Relaxed structures from a DFT study of interstitial H in amorphous In-Ga-Zn oxide (In:Ga:Zn = 10:1:1)

They can include metastable forms and reference structures, such as a clean host or a free molecule. Learned potentials proposed many of the starting structures, and made any amorphous part.

A periodic cell (Ga6HIn60O105Zn6, charge +1), relaxed in HSE06:
178
Lattice="13.3122 0 0 0 13.3122 0 0 0 13.3122" pbc="T T T"
In 12.055 8.838 0.238
In 2.215 2.83 0.399
Zn 7.149 5.956 0.483
O 2.872 0.765 0.581
O 9.978 8.189 0.727
In 10.01 3.644 0.804
O 9.12 5.566 0.771
In 7.47 12.547 0.802
O 6.433 4.074 0.877
Zn 4.809 10.88 0.857
O 1.181 11.694 0.908
O 6.221 0.934 1.038
O 3.629 4.218 1.041
In 7.984 8.865 0.993
O 5.794 9.205 0.972
O 11.024 1.694 1.117
In 2.607 6.133 1.158
O 3.337 8.067 1.186
Zn 12.967 1.942 1.273
In 12.385 12.204 1.302
Ga 7.312 2.464 1.351
In 1.941 9.707 1.425
O 11.813 4.661 1.536
O 8.149 10.755 1.614
O 12.425 7.44 1.78
O 11.988 10.292 1.833
In 10.638 6.517 1.929
O 7.137 7.242 2.241
O 3.456 11.051 2.165
O 0.224 0.335 2.299
O 1.212 2.864 2.292
O 8.855 2.89 2.437
In 5.056 7.949 2.498
In 2.24 12.869 2.464
In 5.275 4.316 2.705
O 8.199 13.307 2.674
O 1.463 5.92 2.898
In 9.965 1.138 2.972
O 4.237 6.137 3.01
O 6.361 2.535 3.075
O 11.109 12.668 3.129
In 13.134 4.183 3.206
O 5.912 11.862 3.171
O 1.417 9.099 3.394
In 5.795 0.594 3.534
In 0.095 7.54 3.537
O 3.68 0.644 3.552
In 7.992 11.382 3.574
O 9.664 6.296 3.723
Ga 7.846 6.425 3.717
In 11.348 10.512 3.793
O 11.799 2.378 3.943
O 3.865 3.827 4.132
In 2.437 2.36 4.177
O 6.895 4.93 4.224
Ga 2.806 5.364 4.158
O 9.415 9.84 4.163
In 4.314 10.95 4.159
In 12.693 0.377 4.342
O 4.838 8.949 4.293
O 12.465 5.842 4.429
O 2.338 11.618 4.502
In 7.743 2.909 4.706
O 1.278 4.057 4.781
O 12.286 8.892 4.838
O 1.274 0.829 4.853
O 9.307 1.34 4.999
O 12.772 11.617 4.991
In 1.021 10.1 5.218
O 7.474 7.335 5.291
O 6.445 1.247 5.448
In 10.638 5.602 5.451
O 7.7 11.603 5.555
O 2.691 6.302 5.723
O 9.382 3.957 5.814
In 8.803 8.803 5.823
In 2.802 13.147 5.884
In 11.01 2.465 5.951
In 4.158 8.002 6.014
O 4.621 11.759 6.148
In 0.563 5.402 6.194
O 3.283 1.81 6.255
In 6.753 5.655 6.391
In 8.788 13.219 6.445
O 12.098 0.73 6.479
O 2.596 9.314 6.508
O 10.173 7.325 6.619
O 6.897 3.562 6.708
O 11.919 4.35 6.67
In 5.226 2.286 6.856
O 0.34 7.335 6.857
O 5.045 6.462 7.022
In 11.981 8.487 6.958
O 10.301 11.832 7.052
In 12.384 11.942 7.076
O 0.134 10.096 7.21
In 6.51 10.902 7.167
Zn 2.24 2.832 7.624
Zn 3.411 5.45 7.573
O 5.119 9.296 7.586
O 8.149 9.57 7.581
O 9.74 1.636 7.694
O 2.196 12.376 7.749
In 3.603 10.827 7.821
In 8.666 3.438 7.933
O 1.191 4.43 7.888
O 4.061 3.702 8.018
O 7.581 12.563 8.017
O 8.019 5.539 8.114
In 1.501 8.453 8.194
In 9.783 6.489 8.668
O 11.185 9.399 8.658
In 9.583 10.708 8.654
O 5.438 1.469 8.779
In 12.478 4.521 8.813
O 2.827 6.833 8.835
In 11.352 0.995 8.901
O 11.824 6.602 8.878
O 12.729 12.712 9.038
O 10.278 4.356 9.141
O 5.235 11.733 9.128
Ga 6.319 13.26 9.152
O 2.283 1.852 9.32
O 12.636 2.502 9.389
In 4.506 8.06 9.444
O 2.94 9.661 9.429
In 1.523 13.164 9.526
O 6.383 7.212 9.685
In 4.176 2.739 9.985
O 7.94 3.189 9.96
In 6.919 5.251 10
O 10.271 12.35 10.056
O 0.636 8.1 10.152
H 9.28 1.383 10.329
O 9.502 7.75 10.302
In 11.806 8.165 10.341
O 8.239 10.558 10.309
O 5.089 4.605 10.574
O 0.306 4.787 10.641
In 7.539 8.644 10.616
O 7.348 0.187 10.677
O 10.106 1.734 10.695
In 0.897 2.677 10.844
Ga 9.623 3.833 10.821
In 1.755 6.298 10.778
O 1.012 11.359 10.94
O 5.54 9.296 11.042
In 12.188 11.673 10.958
Ga 8.633 12.195 10.986
In 4.715 11.193 11.11
O 0.803 0.649 11.321
O 8.511 5.275 11.347
O 3.228 7.662 11.335
O 3.589 12.953 11.319
Zn 7.283 2.039 11.445
In 1.817 9.431 11.386
O 2.875 3.262 11.714
O 11.683 9.787 11.662
O 5.401 2.259 11.838
O 10.862 3.941 12.198
O 11.7 6.892 12.194
In 9.588 6.804 12.292
In 1.849 12.621 12.497
In 4.843 4.303 12.605
O 7.697 7.805 12.554
O 3.424 10.298 12.592
In 10.3 0.885 12.663
In 12.718 5 12.697
In 4.68 8.225 12.707
O 8.984 12.596 12.727
O 11.872 12.811 12.71
In 4.738 0.608 12.871
O 1.374 5.801 12.87
O 5.755 12.004 12.906
O 0.244 2.965 12.977
O 8.496 2.242 13.065
O 5.289 6.296 13.222
O 0.808 9.002 13.178

A periodic cell (Ga6HIn60O105Zn6, charge +1), relaxed in r2SCAN:
178
Lattice="13.3122 0 0 0 13.3122 0 0 0 13.3122" pbc="T T T"
In 12.094 8.812 0.219
In 2.242 2.742 0.37
Zn 7.156 5.92 0.471
O 2.981 0.7 0.576
O 10.01 8.149 0.691
In 10.048 3.664 0.818
In 7.611 12.59 0.828
O 6.465 4.061 0.902
O 9.128 5.564 0.851
O 1.213 11.711 0.868
O 3.684 4.105 1.001
In 8.037 8.822 0.963
O 5.854 9.222 0.962
O 6.301 0.932 1.147
O 11.066 1.728 1.111
In 2.766 6.108 1.052
O 3.4 8.117 1.1
Zn 5.139 11.007 1.205
In 12.434 12.219 1.229
Zn 13.001 1.942 1.265
Ga 7.366 2.489 1.387
In 1.971 9.736 1.372
O 11.86 4.683 1.523
O 8.22 10.735 1.567
O 12.48 7.492 1.834
O 12.019 10.3 1.755
In 10.706 6.538 1.975
O 3.503 11.035 2.146
O 7.143 7.242 2.228
O 0.283 0.343 2.274
O 1.278 2.818 2.271
In 2.308 12.864 2.435
O 8.893 2.892 2.496
In 5.072 7.974 2.502
In 5.322 4.314 2.712
O 1.462 5.812 2.683
O 8.195 13.257 2.796
O 4.227 6.134 2.882
In 10.026 1.124 2.968
O 11.143 12.656 3.033
O 5.925 11.739 3.1
O 6.391 2.515 3.168
In 13.17 4.158 3.181
O 1.5 9.147 3.347
In 0.297 7.488 3.542
In 5.935 0.519 3.571
O 3.796 0.606 3.6
In 8.031 11.251 3.554
Ga 7.879 6.466 3.715
In 11.405 10.475 3.719
O 9.694 6.317 3.754
O 11.846 2.42 3.913
Ga 2.764 5.379 4.031
In 2.531 2.385 4.137
O 9.479 9.741 4.091
O 3.908 3.902 4.156
O 6.936 4.953 4.188
In 4.284 10.898 4.187
In 12.774 0.394 4.28
O 4.834 8.908 4.323
O 12.526 5.842 4.421
O 2.342 11.654 4.483
In 7.864 2.94 4.663
O 1.334 4.071 4.746
O 12.393 8.881 4.811
O 1.354 0.895 4.86
O 12.775 11.625 4.919
O 9.379 1.344 4.975
In 0.997 10.134 5.187
O 2.326 6.657 5.261
O 7.428 7.373 5.281
In 10.714 5.619 5.461
O 7.674 11.333 5.549
O 6.667 1.044 5.562
O 9.462 3.966 5.825
In 8.777 8.854 5.822
In 2.871 13.184 5.86
In 11.069 2.435 5.976
In 3.968 7.902 5.958
In 0.629 5.44 6.179
O 4.653 11.715 6.157
O 12.173 0.713 6.315
O 3.438 1.863 6.256
In 6.665 5.668 6.328
In 8.617 13.217 6.333
O 2.527 9.345 6.489
O 6.903 3.547 6.609
O 10.183 7.357 6.589
O 12.021 4.357 6.719
O 4.742 6.14 6.739
In 5.359 2.216 6.945
In 11.957 8.572 6.925
O 10.208 11.805 6.912
O 0.25 7.302 7.009
In 12.283 12.02 7.008
O 0.075 10.175 7.219
In 6.465 10.709 7.182
O 5.027 9.129 7.541
O 9.723 1.623 7.648
Zn 2.355 2.781 7.608
O 8.117 9.429 7.675
O 2.188 12.383 7.688
O 1.495 4.473 7.799
In 3.564 10.809 7.794
In 8.661 3.444 7.894
Zn 3.405 5.245 7.889
O 7.979 5.579 8.02
O 7.673 12.37 8.025
In 1.451 8.486 8.201
O 4.223 3.538 8.451
In 9.744 6.54 8.601
In 9.501 10.778 8.599
O 5.402 1.153 8.716
O 11.092 9.402 8.663
In 12.408 4.529 8.85
O 11.771 6.574 8.941
O 2.854 6.839 8.855
O 12.547 12.78 9.009
O 10.207 4.367 9.142
O 5.289 11.525 9.101
Ga 6.393 13.043 9.139
In 11.056 1.042 9.177
O 2.129 1.727 9.201
O 12.546 2.495 9.418
O 2.889 9.654 9.384
In 1.287 13.1 9.415
In 4.497 8.114 9.48
O 6.395 7.24 9.64
O 7.729 3.243 9.797
H 4.656 4.355 9.803
In 6.978 5.277 9.967
O 10.211 12.408 10.049
In 4.042 1.957 10.13
O 0.615 8.104 10.159
In 11.771 8.169 10.341
O 9.483 7.659 10.352
O 8.271 10.55 10.367
O 0.356 4.772 10.581
O 4.996 4.928 10.552
In 7.577 8.63 10.629
O 7.219 0.051 10.758
O 9.913 1.86 10.801
In 0.863 2.649 10.818
Ga 9.641 3.763 10.833
In 1.783 6.343 10.757
O 0.941 11.376 10.798
In 12.13 11.654 10.931
Ga 8.636 12.202 11.039
O 5.572 9.328 11.102
In 4.851 11.284 11.177
O 3.888 13.244 11.195
O 0.94 0.629 11.342
Zn 7.49 1.978 11.3
In 1.812 9.486 11.33
O 8.449 5.132 11.439
O 3.261 7.76 11.356
O 2.95 3.074 11.665
O 11.636 9.79 11.665
O 5.562 2.296 11.789
O 10.875 4.124 12.211
O 11.761 6.915 12.212
In 9.631 6.669 12.309
O 3.246 10.7 12.399
In 2.027 12.541 12.41
In 4.863 4.195 12.548
In 10.353 0.962 12.611
O 7.661 7.691 12.56
O 11.913 12.868 12.643
In 12.781 5.027 12.706
In 4.802 8.171 12.708
O 9.085 12.612 12.749
O 1.485 5.752 12.79
In 4.897 0.656 12.95
O 0.26 2.964 12.953
O 5.829 12.005 13.008
O 8.504 2.244 13.127
O 0.847 8.993 13.125
O 5.242 6.201 13.214

A periodic cell (Ga6HIn60O105Zn6, charge +1), relaxed in HSE06:
178
Lattice="13.3122 0 0 0 13.3122 0 0 0 13.3122" pbc="T T T"
In 12.083 8.821 0.223
In 2.241 2.744 0.365
Zn 7.172 5.89 0.462
O 2.979 0.712 0.567
O 10 8.15 0.713
In 10.051 3.654 0.811
O 9.135 5.556 0.837
In 7.61 12.584 0.819
O 6.444 4.041 0.912
O 1.225 11.717 0.868
O 3.65 4.148 0.955
In 8.025 8.805 0.985
O 5.83 9.18 0.971
O 6.311 0.923 1.131
O 11.064 1.723 1.103
In 2.7 6.107 1.057
O 3.387 8.084 1.095
Zn 5.167 10.984 1.236
In 12.453 12.223 1.242
Zn 12.998 1.947 1.265
Ga 7.369 2.477 1.384
In 1.974 9.732 1.375
O 11.854 4.681 1.53
O 8.134 10.715 1.592
O 12.449 7.497 1.829
O 11.991 10.317 1.755
In 10.693 6.525 1.962
O 3.501 11.018 2.148
O 7.137 7.22 2.239
O 0.305 0.342 2.282
O 1.264 2.836 2.262
In 2.323 12.858 2.41
O 8.897 2.884 2.478
In 5.058 7.949 2.505
In 5.316 4.296 2.709
O 1.449 5.848 2.708
O 8.229 13.253 2.753
O 4.229 6.114 2.869
In 10.027 1.131 2.971
O 11.166 12.68 3.037
O 5.902 11.775 3.117
O 6.395 2.503 3.157
In 13.162 4.167 3.183
O 1.46 9.151 3.343
In 0.247 7.508 3.528
In 5.896 0.536 3.593
O 3.763 0.622 3.572
In 8.028 11.291 3.561
Ga 7.878 6.418 3.709
In 11.406 10.491 3.722
O 9.696 6.309 3.75
O 11.845 2.421 3.916
Ga 2.763 5.38 4.029
In 2.501 2.379 4.14
O 3.878 3.882 4.108
O 9.476 9.802 4.144
O 6.928 4.923 4.204
In 4.276 10.899 4.19
In 12.781 0.395 4.276
O 4.81 8.906 4.309
O 12.527 5.848 4.427
O 2.346 11.66 4.491
In 7.835 2.917 4.689
O 1.324 4.081 4.731
O 12.374 8.888 4.811
O 1.338 0.912 4.906
O 12.776 11.623 4.916
O 9.358 1.346 4.977
In 1 10.141 5.19
O 2.388 6.617 5.311
O 7.452 7.329 5.278
O 6.627 1.109 5.549
In 10.72 5.592 5.454
O 7.63 11.501 5.517
O 9.461 3.957 5.829
In 8.826 8.765 5.798
In 2.85 13.184 5.876
In 11.063 2.43 5.968
In 3.989 7.913 5.973
In 0.64 5.442 6.174
O 4.643 11.71 6.153
O 12.146 0.704 6.289
O 3.448 1.847 6.259
In 6.684 5.656 6.351
In 8.64 13.232 6.358
O 2.531 9.341 6.493
O 10.216 7.32 6.594
O 6.912 3.552 6.653
O 12.026 4.351 6.715
O 4.788 6.177 6.774
In 11.98 8.566 6.919
O 10.21 11.832 6.949
In 5.352 2.226 6.97
O 0.264 7.303 7.009
In 12.274 12.026 6.999
In 6.48 10.747 7.127
O 0.067 10.184 7.2
O 5.046 9.163 7.54
Zn 2.366 2.776 7.623
O 8.133 9.48 7.567
O 9.741 1.635 7.66
O 2.214 12.383 7.71
O 1.51 4.476 7.774
In 3.58 10.808 7.803
In 8.677 3.448 7.91
Zn 3.413 5.261 7.878
O 7.999 5.585 8.043
O 7.644 12.388 8.017
In 1.47 8.474 8.198
O 4.216 3.536 8.441
In 9.774 6.52 8.618
O 11.082 9.365 8.637
In 9.512 10.752 8.584
O 5.416 1.177 8.745
In 12.42 4.517 8.845
O 2.863 6.845 8.873
O 11.788 6.556 8.964
O 12.547 12.787 8.997
O 10.225 4.36 9.147
O 5.268 11.539 9.13
Ga 6.376 13.041 9.149
In 11.072 1.046 9.185
O 2.134 1.714 9.212
O 12.567 2.494 9.411
O 2.888 9.644 9.375
In 1.276 13.097 9.412
In 4.499 8.128 9.486
O 6.39 7.254 9.663
O 7.791 3.256 9.835
H 4.698 4.323 9.768
In 7.007 5.3 9.984
In 4.032 1.943 10.147
O 10.23 12.385 10.052
O 0.616 8.116 10.151
O 9.477 7.662 10.337
In 11.773 8.167 10.336
O 8.277 10.539 10.33
O 5.046 4.873 10.525
O 0.371 4.768 10.569
In 7.571 8.637 10.646
O 7.235 0.044 10.749
O 9.97 1.849 10.816
In 0.868 2.642 10.819
Ga 9.643 3.753 10.836
In 1.765 6.362 10.757
O 0.925 11.378 10.795
In 12.129 11.656 10.948
Ga 8.645 12.189 11.017
O 5.562 9.326 11.124
In 4.842 11.281 11.194
O 3.892 13.246 11.216
O 0.942 0.622 11.336
Zn 7.469 1.97 11.308
In 1.801 9.492 11.329
O 8.476 5.158 11.436
O 3.248 7.765 11.361
O 2.945 3.069 11.66
O 11.648 9.78 11.655
O 5.544 2.287 11.805
O 10.877 4.114 12.217
O 11.745 6.919 12.211
In 9.63 6.696 12.307
O 3.22 10.714 12.375
In 2.024 12.543 12.402
In 4.857 4.195 12.531
In 10.342 0.94 12.623
O 7.697 7.73 12.559
In 12.766 5.019 12.68
In 4.793 8.142 12.708
O 9.069 12.596 12.735
O 11.9 12.847 12.664
O 1.437 5.789 12.785
O 0.274 2.97 12.944
In 4.894 0.647 12.962
O 5.815 11.997 13.024
O 8.507 2.244 13.117
O 5.311 6.187 13.134
O 0.835 9.024 13.134

A periodic cell (Ga6HIn60O105Zn6, charge +1), relaxed in r2SCAN:
178
Lattice="13.3122 0 0 0 13.3122 0 0 0 13.3122" pbc="T T T"
O 5.156 6.296 0.034
In 12.056 8.855 0.203
In 2.284 2.706 0.49
Zn 7.125 5.994 0.504
O 2.998 0.654 0.625
O 10.002 8.169 0.665
In 10.095 3.633 0.821
O 9.172 5.538 0.775
In 7.538 12.606 0.801
O 6.502 4.124 0.89
In 8.027 8.877 0.898
O 1.192 11.7 0.887
O 5.839 9.25 0.961
O 6.255 0.984 1.066
O 11.052 1.674 1.119
O 3.732 4.091 1.096
In 2.813 6.107 1.183
O 3.374 8.13 1.206
Zn 5.064 11.026 1.171
Zn 12.989 1.932 1.301
In 12.421 12.232 1.262
Ga 7.364 2.507 1.35
In 1.94 9.722 1.399
O 11.89 4.664 1.575
O 8.196 10.766 1.569
O 12.502 7.439 1.728
O 12.024 10.299 1.794
In 10.715 6.515 1.906
O 7.17 7.284 2.17
O 3.474 11.017 2.187
O 0.28 0.343 2.331
O 1.292 2.825 2.364
In 2.304 12.851 2.438
O 8.897 2.897 2.492
In 5.097 7.996 2.525
In 5.326 4.313 2.715
O 8.152 13.285 2.765
O 1.53 5.916 2.874
In 10 1.113 2.97
O 4.277 6.152 3.007
O 6.397 2.525 3.132
O 5.888 11.759 3.108
O 11.132 12.662 3.068
In 13.164 4.146 3.238
O 1.471 9.123 3.401
In 5.897 0.541 3.534
In 0.162 7.545 3.504
O 3.753 0.604 3.649
Ga 7.939 6.521 3.632
In 7.989 11.29 3.561
O 9.739 6.346 3.704
In 11.373 10.53 3.753
O 11.837 2.418 3.951
O 7.004 4.987 4.1
O 9.449 9.801 4.109
In 2.518 2.376 4.173
O 3.948 3.86 4.202
Ga 2.836 5.368 4.161
In 4.264 10.902 4.216
In 12.752 0.412 4.348
O 12.509 5.854 4.428
O 4.852 8.917 4.362
O 2.308 11.658 4.508
In 7.879 2.928 4.633
O 1.347 4.084 4.801
O 12.325 8.904 4.805
O 1.297 0.954 4.993
O 9.363 1.328 4.985
O 12.759 11.648 4.978
O 7.454 7.45 5.168
In 0.991 10.123 5.23
O 6.618 1.053 5.518
In 10.681 5.634 5.456
O 7.675 11.386 5.577
O 2.743 6.311 5.739
O 9.44 3.989 5.798
In 8.765 8.91 5.843
In 2.847 13.187 5.88
In 11.005 2.461 6.007
In 4.168 7.941 6.097
In 0.553 5.417 6.18
In 6.818 5.677 6.163
O 4.613 11.747 6.176
O 3.385 1.879 6.296
O 12.097 0.736 6.407
In 8.608 13.243 6.391
O 6.914 3.547 6.534
O 2.569 9.301 6.507
O 10.157 7.367 6.589
O 11.993 4.358 6.721
In 5.347 2.221 6.859
O 0.303 7.335 6.857
In 11.954 8.544 6.932
O 10.195 11.839 7.026
O 5.12 6.299 7.093
In 12.291 12.015 7.069
O 0.072 10.152 7.222
In 6.467 10.829 7.243
Zn 3.306 5.362 7.516
Zn 2.209 2.753 7.553
O 5.08 9.222 7.606
O 9.631 1.674 7.688
O 8.092 9.474 7.694
O 2.157 12.407 7.72
O 1.367 4.434 7.839
In 3.535 10.828 7.82
O 7.956 5.61 7.938
In 8.549 3.49 7.988
O 7.551 12.521 8.056
O 4.41 3.807 8.167
In 1.476 8.413 8.213
In 9.721 6.471 8.606
O 5.266 1.319 8.745
O 11.095 9.351 8.671
In 9.528 10.724 8.674
In 12.552 4.537 8.846
O 2.899 6.815 8.787
O 11.778 6.538 8.892
In 11.03 0.996 9.137
O 10.23 4.327 9.1
In 5.902 5.123 9.149
O 5.232 11.61 9.12
O 12.598 12.802 9.055
Ga 6.243 13.191 9.176
O 2.162 1.87 9.257
O 2.902 9.66 9.409
In 4.473 8.156 9.495
In 1.399 13.145 9.486
O 12.402 2.551 9.613
O 7.257 3.517 9.701
O 6.222 7.057 9.799
In 4.078 2.567 10.051
O 0.613 8.096 10.097
O 10.186 12.409 10.062
O 9.443 7.605 10.336
In 11.835 8.127 10.325
O 8.23 10.512 10.381
O 0.498 4.745 10.623
O 4.299 4.841 10.644
In 7.524 8.518 10.588
O 7.18 0.169 10.745
H 8.058 4.718 10.741
O 9.808 1.849 10.764
Ga 10.144 3.683 10.824
In 2.276 5.945 10.764
O 0.99 11.338 10.848
In 0.832 2.594 10.947
In 12.178 11.673 10.952
Ga 8.539 12.224 10.98
O 5.594 9.305 11.094
Zn 7.49 2.167 11.232
In 4.79 11.227 11.187
O 3.762 13.081 11.249
O 3.252 7.722 11.338
In 1.76 9.374 11.335
O 0.858 0.562 11.37
O 8.744 4.836 11.433
O 11.641 9.783 11.627
O 5.549 2.413 11.767
O 2.871 2.893 11.802
O 11.75 6.869 12.186
O 11.152 3.978 12.29
In 9.626 6.673 12.28
In 2.034 12.478 12.439
O 3.286 10.467 12.491
In 10.277 0.918 12.612
In 4.869 4.301 12.608
O 7.675 7.616 12.555
In 12.932 5.083 12.74
In 4.675 8.268 12.745
O 8.999 12.592 12.705
O 11.849 12.839 12.676
In 4.854 0.707 12.819
O 1.647 5.68 12.857
O 5.781 12.019 12.992
O 8.527 2.266 13.125
O 0.312 2.962 13.069
O 0.809 8.975 13.161

A periodic cell (Ga6HIn60O105Zn6, charge +1), relaxed in HSE06:
178
Lattice="13.3122 0 0 0 13.3122 0 0 0 13.3122" pbc="T T T"
O 5.168 6.294 0.011
In 12.047 8.865 0.209
In 2.278 2.712 0.48
Zn 7.126 5.99 0.505
O 2.995 0.675 0.618
O 9.994 8.166 0.675
In 10.105 3.631 0.819
O 9.185 5.533 0.764
In 7.543 12.597 0.796
O 6.494 4.118 0.896
In 8.021 8.856 0.92
O 1.204 11.711 0.878
O 6.274 0.977 1.04
O 5.823 9.213 0.97
O 11.049 1.675 1.11
O 3.718 4.098 1.081
In 2.793 6.101 1.19
O 3.36 8.114 1.21
Zn 5.098 11.006 1.207
Zn 12.985 1.942 1.301
Ga 7.373 2.5 1.343
In 12.437 12.24 1.269
In 1.945 9.726 1.395
O 11.884 4.665 1.591
O 8.128 10.742 1.593
O 12.471 7.463 1.745
O 11.988 10.324 1.784
In 10.71 6.507 1.9
O 7.168 7.263 2.185
O 3.471 11.02 2.185
O 0.3 0.342 2.332
O 1.277 2.841 2.355
In 2.318 12.857 2.411
O 8.902 2.887 2.474
In 5.086 7.974 2.525
In 5.316 4.293 2.715
O 8.181 13.281 2.725
O 1.531 5.943 2.879
In 9.999 1.119 2.975
O 4.281 6.135 2.992
O 6.4 2.517 3.107
O 5.871 11.795 3.12
O 11.152 12.688 3.067
In 13.153 4.153 3.241
O 1.432 9.149 3.389
In 0.15 7.557 3.498
O 3.723 0.623 3.629
In 5.862 0.56 3.553
Ga 7.935 6.469 3.629
In 7.993 11.328 3.567
O 9.739 6.334 3.699
In 11.38 10.54 3.749
O 11.838 2.417 3.953
O 6.989 4.958 4.123
In 2.488 2.377 4.169
O 3.916 3.851 4.169
Ga 2.829 5.372 4.158
O 9.455 9.863 4.166
In 4.258 10.911 4.213
In 12.763 0.418 4.339
O 4.825 8.921 4.344
O 12.514 5.862 4.432
O 2.316 11.668 4.519
In 7.846 2.906 4.657
O 1.334 4.097 4.787
O 12.318 8.908 4.802
O 1.289 0.971 5.028
O 9.339 1.328 4.99
O 12.757 11.653 4.963
O 7.48 7.408 5.166
In 0.994 10.143 5.227
In 10.686 5.609 5.445
O 6.56 1.137 5.491
O 7.636 11.551 5.541
O 2.739 6.319 5.731
O 9.444 3.976 5.787
In 8.821 8.819 5.821
In 2.839 13.194 5.889
In 10.998 2.458 5.996
In 4.167 7.96 6.093
In 0.552 5.42 6.175
In 6.824 5.669 6.187
O 4.603 11.746 6.169
O 3.389 1.879 6.306
O 12.077 0.731 6.376
In 8.651 13.25 6.423
O 2.56 9.298 6.517
O 6.923 3.554 6.576
O 10.198 7.33 6.593
O 11.996 4.354 6.717
In 5.338 2.242 6.886
O 0.293 7.319 6.899
In 11.976 8.553 6.917
O 5.119 6.324 7.052
O 10.2 11.857 7.068
In 12.279 12.029 7.052
O 0.051 10.178 7.193
In 6.483 10.861 7.182
Zn 3.318 5.375 7.513
Zn 2.179 2.729 7.552
O 5.094 9.252 7.589
O 8.114 9.53 7.586
O 9.647 1.678 7.702
O 2.19 12.413 7.737
O 1.369 4.429 7.813
In 3.554 10.83 7.828
O 7.982 5.61 7.944
In 8.558 3.49 8.004
O 7.51 12.546 8.033
O 4.438 3.836 8.194
In 1.496 8.395 8.216
In 9.745 6.443 8.627
O 11.076 9.296 8.648
In 9.541 10.687 8.665
O 5.272 1.34 8.767
In 12.574 4.525 8.84
O 2.909 6.808 8.807
O 11.777 6.492 8.958
O 12.594 12.804 9.044
In 11.046 0.999 9.149
O 10.235 4.296 9.107
In 5.917 5.117 9.186
O 5.216 11.617 9.152
Ga 6.224 13.188 9.183
O 2.171 1.858 9.259
O 2.912 9.648 9.397
In 4.472 8.165 9.494
In 1.379 13.14 9.477
O 12.44 2.547 9.588
O 7.279 3.533 9.727
O 6.215 7.068 9.77
In 4.068 2.568 10.06
O 0.591 8.168 10.07
O 10.199 12.382 10.062
O 9.42 7.59 10.335
In 11.839 8.124 10.325
O 8.232 10.492 10.349
O 0.534 4.742 10.614
In 7.514 8.504 10.613
O 7.201 0.163 10.727
H 8.081 4.694 10.748
O 4.319 4.837 10.673
O 9.879 1.833 10.784
Ga 10.157 3.672 10.838
In 2.323 5.909 10.787
O 0.979 11.342 10.849
In 0.839 2.585 10.944
In 12.175 11.668 10.966
Ga 8.548 12.206 10.96
O 5.589 9.289 11.11
Zn 7.462 2.155 11.248
In 4.79 11.214 11.206
O 3.238 7.717 11.335
In 1.749 9.374 11.334
O 3.77 13.062 11.29
O 0.87 0.558 11.357
O 8.771 4.84 11.428
O 11.641 9.775 11.624
O 5.521 2.402 11.782
O 2.853 2.908 11.788
O 11.748 6.873 12.191
O 11.165 3.993 12.296
In 9.633 6.676 12.281
In 2.029 12.474 12.425
O 3.274 10.447 12.472
In 10.268 0.895 12.628
In 4.879 4.294 12.627
O 7.694 7.621 12.564
In 12.941 5.083 12.705
In 4.649 8.257 12.75
O 8.986 12.578 12.691
O 11.844 12.824 12.688
In 4.852 0.69 12.837
O 1.639 5.69 12.862
O 5.779 12.004 13.008
O 8.533 2.268 13.109
O 0.319 2.963 13.059
O 0.796 9.006 13.167
